Relaxed point defects in Na4TiO4 (Cmcm)

Each is one defect in a periodic cell, named by the atoms that it adds and removes. Nearby atoms may have rearranged, and its site needn't be the most stable one. Unless it was free, the lattice is the bulk crystal's, which may come from another functional.

One interstitial H atom (HNa32O32Ti8, charge +1), loosely relaxed in r2SCAN:
73
Lattice="0 8.5994 -6.6632 0 8.5994 6.6632 8.7509 0 -6.6632" pbc="T T T"
O 8.681 10.326 -10.16
Na 7.242 8.532 -9.977
O 8.705 6.76 -9.853
O 2.803 9.095 -8.36
Ti 8.728 14.361 -8.433
Ti 8.747 5.751 -8.305
O 5.918 9.143 -8.293
Ti 4.341 10.078 -8.305
Na 7.405 11.09 -8.301
O 7.196 4.789 -8.207
Na 5.716 6.785 -8.221
O 4.274 11.125 -6.771
Na 5.676 4.254 -6.659
Na 1.5 8.599 -6.666
Na 7.374 8.617 -6.672
Na 5.717 12.909 -6.703
O 4.276 6.042 -6.534
Na 7.391 6.101 -5.073
O 5.894 8.085 -5.068
Na 5.787 10.46 -5.083
O 7.203 12.419 -5.107
Na 7.455 14.722 -5.119
Na 5.587 1.754 -5.017
Ti 8.655 2.796 -4.954
O 7.09 3.67 -5.011
Na 1.354 6.126 -4.981
Ti 4.346 7.104 -5.016
O 2.784 8.051 -4.966
Na 3.192 10.254 -4.88
O 1.422 12.607 -4.62
H 1.287 12.869 -3.633
O 4.377 6.069 -3.491
O 8.705 10.407 -3.515
O 4.502 14.733 -3.464
Na 7.247 8.62 -3.368
Na 2.931 4.326 -3.323
Na 5.756 4.291 -3.331
Na 1.354 8.527 -3.332
Na 3.312 12.906 -3.279
Na 5.992 12.945 -3.341
O 8.687 6.846 -3.247
O 4.543 11.1 -3.194
O 4.333 2.541 -3.149
O 1.477 13.271 -2.03
Na 1.377 2.473 -1.75
O 2.846 9.082 -1.773
O 7.154 4.852 -1.691
Na 3.023 6.737 -1.674
Ti 4.407 10.043 -1.679
Na 1.361 10.97 -1.711
Na 3.058 15.429 -1.744
O 1.545 4.772 -1.615
Na 5.668 6.802 -1.645
O 5.975 9.104 -1.594
Na 7.435 11.079 -1.642
O 0.048 6.86 -0.166
O 4.26 11.117 -0.19
O 0.141 15.378 -0.246
Na 2.805 12.909 -0.121
Na 1.517 8.633 -0.023
Na 7.451 8.602 -0.022
Na 2.85 4.282 0.115
O 0.055 10.382 0.122
O 0.149 1.844 0.187
O 4.296 6.061 0.19
Na 1.371 6.333 1.647
O 5.989 8.085 1.569
Ti 0.004 11.456 1.624
O 1.549 12.432 1.649
Ti 4.413 7.162 1.665
O 2.867 8.155 1.71
Na 2.983 10.496 1.69
Na 1.371 8.642 3.321

One interstitial H atom (HNa32O32Ti8, charge -1), loosely relaxed in r2SCAN:
73
Lattice="0 8.5994 -6.6632 0 8.5994 6.6632 8.7509 0 -6.6632" pbc="T T T"
Na 7.345 8.784 -10.185
O 8.678 6.853 -9.845
O 7.212 4.759 -8.354
Na 5.808 6.784 -8.438
O 5.987 9.168 -8.426
Ti 4.373 10.042 -8.361
Na 7.571 11.076 -8.365
Ti 8.732 5.785 -8.344
O 2.896 8.972 -8.336
O 7.213 13.362 -8.307
Ti 8.731 14.389 -8.32
O 8.689 6.878 -6.85
O 4.331 11.071 -6.836
O 8.681 15.453 -6.817
Na 1.44 8.567 -6.722
Na 7.337 8.704 -6.712
Na 5.755 12.842 -6.717
Na 5.978 4.133 -6.524
O 4.545 6.073 -6.494
H 6.936 1.886 -5.001
O 7.67 4.278 -5
Na 1.254 6.214 -4.997
Na 7.242 6.414 -5.002
Ti 4.418 7.15 -5.003
O 2.787 7.984 -5.002
O 5.893 8.251 -5.005
Na 2.944 10.361 -5.001
Na 5.602 10.478 -4.998
Ti 8.744 11.47 -5
O 1.662 12.244 -5
O 7.115 12.306 -5.002
Na 7.418 14.631 -5.003
O 5.974 16.361 -5.007
Na 5.979 4.137 -3.472
O 4.547 6.073 -3.512
O 4.305 14.582 -3.456
Na 2.993 4.41 -3.373
O 0.221 10.426 -3.397
Na 1.438 8.566 -3.283
Na 7.327 8.702 -3.292
Na 2.906 12.848 -3.325
Na 5.756 12.842 -3.286
O 4.194 2.536 -3.176
O 4.33 11.074 -3.165
O 8.687 6.882 -3.149
Na 1.496 2.478 -1.734
O 1.574 4.874 -1.706
Na 3.12 6.707 -1.706
O 2.892 8.971 -1.666
Na 5.806 6.786 -1.564
O 5.984 9.168 -1.576
Ti 4.37 10.042 -1.642
Na 1.494 11.079 -1.608
Na 7.573 11.074 -1.63
O 1.571 13.475 -1.636
Na 3.12 15.309 -1.636
O 4.189 11.135 -0.162
Na 2.904 4.246 -0.014
Na 1.516 8.501 0.039
Na 2.987 13.009 0.027
O 0.227 1.829 0.059
O 4.303 5.981 0.114
Na 7.348 8.789 0.177
O 0.137 10.387 0.178
Ti 0 2.788 1.663
Na 0.831 5.689 1.666
Ti 4.35 6.989 1.66
O 3.057 8.295 1.664
Na 5.036 9.846 1.657
Na 2.738 10.597 1.661
O 1.476 12.551 1.662
O 0.132 10.386 3.147
Na 1.514 8.503 3.288

One interstitial H atom (HNa32O32Ti8, atomic moments summing to 0.3 μB), loosely relaxed in r2SCAN:
73
Lattice="0 8.5994 -6.6632 0 8.5994 6.6632 8.7509 0 -6.6632" pbc="T T T"
Na 7.385 8.647 -10.101
Na 5.698 6.791 -8.408
O 5.981 9.12 -8.423
Na 7.502 11.077 -8.365
O 7.174 4.808 -8.332
Ti 8.746 5.755 -8.319
O 2.875 8.997 -8.32
Ti 4.382 10.023 -8.336
O 7.174 13.406 -8.334
Ti 8.746 14.354 -8.345
O 4.401 11.057 -6.811
Na 5.732 4.246 -6.71
Na 1.485 8.554 -6.689
Na 7.351 8.611 -6.715
Na 5.783 12.866 -6.679
O 4.398 6.073 -6.514
H 6.763 3.17 -5.001
O 7.366 4.004 -5.003
Na 1.354 6.196 -5
Na 7.401 6.264 -5
Ti 4.404 7.133 -5.002
O 2.839 8.072 -5.001
O 5.955 8.12 -5.001
Na 3.113 10.352 -5.002
Na 5.734 10.412 -4.995
Ti 8.733 11.441 -5.001
O 1.661 12.334 -5.006
O 7.142 12.332 -5
Na 7.505 14.629 -5.004
O 6.015 16.39 -5.006
O 4.396 6.071 -3.49
O 0.192 10.376 -3.481
O 4.274 14.582 -3.473
Na 2.9 4.358 -3.355
Na 5.732 4.247 -3.296
Na 1.486 8.554 -3.312
Na 7.353 8.612 -3.287
Na 2.954 12.797 -3.285
Na 5.78 12.868 -3.323
O 0.035 6.822 -3.162
O 4.397 11.06 -3.188
O 4.187 2.522 -3.141
Na 1.452 2.424 -1.747
O 1.524 4.755 -1.66
Na 3.024 6.706 -1.676
O 2.873 8.997 -1.677
Ti 4.38 10.024 -1.663
O 1.524 13.354 -1.682
Na 3.024 15.304 -1.664
Na 5.699 6.792 -1.596
O 5.981 9.123 -1.582
Na 1.449 11.023 -1.592
Na 7.506 11.082 -1.639
O 4.187 11.119 -0.192
O 0.034 15.421 -0.176
Na 2.959 4.199 -0.062
O 0.041 6.818 -0.139
Na 1.507 8.555 0.03
Na 2.902 12.961 0.013
O 0.194 1.779 0.139
O 4.277 5.983 0.13
Na 7.386 8.653 0.09
O 0.073 10.363 0.163
Ti 0.15 2.769 1.661
Na 1.328 6.022 1.665
Ti 4.379 7.001 1.66
O 3.025 8.243 1.665
Na 5.127 9.887 1.667
Na 2.803 10.592 1.663
O 1.47 12.502 1.66
O 0.074 10.363 3.161
Na 1.507 8.556 3.302
O 0.041 6.82 3.468
